Relaxed structures: V5RuGa2

In V5RuGa2, one V atom in 20 (site 1 of 2) was replaced by Fe or Nb. All runs used one cell of 32 atoms, in which the atoms and the lattice relaxed.

V5RuGa2 (P-4m2), relaxed in vdW-DF2 (VASP):
{"group": "P-4m2", "cell": {"a": 4.835, "c": 4.907}, "sites": [["Ga", "2g", 0, 0.5, 0.7565], ["Ru", "1d", 0, 0, 0.5], ["V", "1a", 0, 0, 0], ["V", "4k", 0.2523, 0.5, 0.2505]]}

V5RuGa2 (P-4m2), relaxed in r2SCAN+rVV10 (our DFT code):
{"group": "P-4m2", "cell": {"a": 4.699, "c": 4.781}, "sites": [["Ga", "2g", 0, 0.5, 0.7556], ["Ru", "1d", 0, 0, 0.5], ["V", "1a", 0, 0, 0], ["V", "4k", 0.251, 0.5, 0.2508]]}

V5RuGa2 (P-4m2), relaxed in HSE06 (our DFT code):
{"group": "P-4m2", "cell": {"a": 4.689, "c": 4.785}, "sites": [["Ga", "2g", 0, 0.5, 0.7543], ["Ru", "1d", 0, 0, 0.5], ["V", "1a", 0, 0, 0], ["V", "4k", 0.251, 0.5, 0.2481]]}

Fe substituting for V (site 1 of 2) in V5RuGa2 (P-4m2), 1 in 20, relaxed in r2SCAN (our DFT code):
{"group": "I-4m2", "cell": {"a": 9.38, "c": 9.587}, "sites": [["Fe", "2a", 0, 0, 0], ["Ga", "8i", 0, 0.2481, 0.8783], ["Ga", "8i", 0, 0.2511, 0.378], ["Ru", "2c", 0, 0.5, 0.25], ["Ru", "2d", 0, 0.5, 0.75], ["Ru", "4e", 0, 0, 0.2513], ["V", "2b", 0, 0, 0.5], ["V", "4f", 0, 0.5, 0.5014], ["V", "16j", 0.1243, 0.2484, 0.1252], ["V", "16j", 0.1269, 0.2501, 0.6259]]}

Fe substituting for V (site 1 of 2) in V5RuGa2 (P-4m2), 1 in 20, relaxed in PBEsol (our DFT code):
{"group": "I-4m2", "cell": {"a": 9.324, "c": 9.543}, "sites": [["Fe", "2a", 0, 0, 0], ["Ga", "8i", 0, 0.2479, 0.8787], ["Ga", "8i", 0, 0.2511, 0.3783], ["Ru", "2c", 0, 0.5, 0.25], ["Ru", "2d", 0, 0.5, 0.75], ["Ru", "4e", 0, 0, 0.2514], ["V", "2b", 0, 0, 0.5], ["V", "4f", 0, 0.5, 0.5015], ["V", "16j", 0.1242, 0.2484, 0.1255], ["V", "16j", 0.1267, 0.2501, 0.6264]]}

Fe substituting for V (site 1 of 2) in V5RuGa2 (P-4m2), 1 in 20, relaxed in vdW-DF2 (VASP):
{"group": "I-4m2", "cell": {"a": 9.629, "c": 9.821}, "sites": [["Fe", "2a", 0, 0, 0], ["Ga", "8i", 0, 0.2482, 0.879], ["Ga", "8i", 0, 0.2512, 0.3786], ["Ru", "2c", 0, 0.5, 0.25], ["Ru", "2d", 0, 0.5, 0.75], ["Ru", "4e", 0, 0, 0.2518], ["V", "2b", 0, 0, 0.5], ["V", "4f", 0, 0.5, 0.5014], ["V", "16j", 0.125, 0.2486, 0.1254], ["V", "16j", 0.1271, 0.2501, 0.626]]}

Fe substituting for V (site 1 of 2) in V5RuGa2 (P-4m2), 1 in 20, relaxed in r2SCAN+rVV10 (our DFT code):
{"group": "I-4m2", "cell": {"a": 9.354, "c": 9.564}, "sites": [["Fe", "2a", 0, 0, 0], ["Ga", "8i", 0, 0.248, 0.8784], ["Ga", "8i", 0, 0.2511, 0.3781], ["Ru", "2c", 0, 0.5, 0.25], ["Ru", "2d", 0, 0.5, 0.75], ["Ru", "4e", 0, 0, 0.2511], ["V", "2b", 0, 0, 0.5], ["V", "4f", 0, 0.5, 0.5014], ["V", "16j", 0.1243, 0.2484, 0.1253], ["V", "16j", 0.1268, 0.2501, 0.626]]}

Fe substituting for V (site 1 of 2) in V5RuGa2 (P-4m2), 1 in 20, relaxed in HSE06 (our DFT code):
{"group": "I-4m2", "cell": {"a": 9.343, "c": 9.549}, "sites": [["Fe", "2a", 0, 0, 0], ["Ga", "8i", 0, 0.2487, 0.8782], ["Ga", "8i", 0, 0.2508, 0.3777], ["Ru", "2c", 0, 0.5, 0.25], ["Ru", "2d", 0, 0.5, 0.75], ["Ru", "4e", 0, 0, 0.2498], ["V", "2b", 0, 0, 0.5], ["V", "4f", 0, 0.5, 0.501], ["V", "16j", 0.1248, 0.2487, 0.125], ["V", "16j", 0.1278, 0.2503, 0.625]]}

Nb substituting for V (site 1 of 2) in V5RuGa2 (P-4m2), 1 in 20, relaxed in r2SCAN (our DFT code):
{"group": "I-4m2", "cell": {"a": 9.471, "c": 9.623}, "sites": [["Ga", "8i", 0, 0.2504, 0.3779], ["Ga", "8i", 0, 0.2547, 0.8759], ["Nb", "2a", 0, 0, 0], ["Ru", "2c", 0, 0.5, 0.25], ["Ru", "2d", 0, 0.5, 0.75], ["Ru", "4e", 0, 0, 0.2553], ["V", "2b", 0, 0, 0.5], ["V", "4f", 0, 0.5, 0.0013], ["V", "16j", 0.1256, 0.2495, 0.6247], ["V", "16j", 0.1264, 0.252, 0.1261]]}

Nb substituting for V (site 1 of 2) in V5RuGa2 (P-4m2), 1 in 20, relaxed in PBEsol (our DFT code):
{"group": "I-4m2", "cell": {"a": 9.409, "c": 9.579}, "sites": [["Ga", "8i", 0, 0.2504, 0.3783], ["Ga", "8i", 0, 0.2546, 0.876], ["Nb", "2a", 0, 0, 0], ["Ru", "2c", 0, 0.5, 0.25], ["Ru", "2d", 0, 0.5, 0.75], ["Ru", "4e", 0, 0, 0.2552], ["V", "2b", 0, 0, 0.5], ["V", "4f", 0, 0.5, 0.0013], ["V", "16j", 0.1255, 0.2495, 0.625], ["V", "16j", 0.1262, 0.2518, 0.1264]]}

Nb substituting for V (site 1 of 2) in V5RuGa2 (P-4m2), 1 in 20, relaxed in vdW-DF2 (VASP):
{"group": "I-4m2", "cell": {"a": 9.713, "c": 9.863}, "sites": [["Ga", "8i", 0, 0.2506, 0.3783], ["Ga", "8i", 0, 0.2546, 0.876], ["Nb", "2a", 0, 0, 0], ["Ru", "2c", 0, 0.5, 0.25], ["Ru", "2d", 0, 0.5, 0.75], ["Ru", "4e", 0, 0, 0.2558], ["V", "2b", 0, 0, 0.5], ["V", "4f", 0, 0.5, 0.0011], ["V", "16j", 0.1262, 0.2494, 0.6244], ["V", "16j", 0.1268, 0.2518, 0.1257]]}

Nb substituting for V (site 1 of 2) in V5RuGa2 (P-4m2), 1 in 20, relaxed in r2SCAN+rVV10 (our DFT code):
{"group": "I-4m2", "cell": {"a": 9.444, "c": 9.6}, "sites": [["Ga", "8i", 0, 0.2504, 0.378], ["Ga", "8i", 0, 0.2546, 0.8758], ["Nb", "2a", 0, 0, 0], ["Ru", "2c", 0, 0.5, 0.25], ["Ru", "2d", 0, 0.5, 0.75], ["Ru", "4e", 0, 0, 0.2553], ["V", "2b", 0, 0, 0.5], ["V", "4f", 0, 0.5, 0.0012], ["V", "16j", 0.1255, 0.2495, 0.6248], ["V", "16j", 0.1263, 0.252, 0.1261]]}

Nb substituting for V (site 1 of 2) in V5RuGa2 (P-4m2), 1 in 20, relaxed in HSE06 (our DFT code):
{"group": "I-4m2", "cell": {"a": 9.428, "c": 9.598}, "sites": [["Ga", "8i", 0, 0.2504, 0.3773], ["Ga", "8i", 0, 0.2547, 0.8756], ["Nb", "2a", 0, 0, 0], ["Ru", "2c", 0, 0.5, 0.25], ["Ru", "2d", 0, 0.5, 0.75], ["Ru", "4e", 0, 0, 0.2555], ["V", "2b", 0, 0, 0.5], ["V", "4f", 0, 0.5, 0.0013], ["V", "16j", 0.1254, 0.2493, 0.6239], ["V", "16j", 0.1267, 0.2524, 0.1249]]}
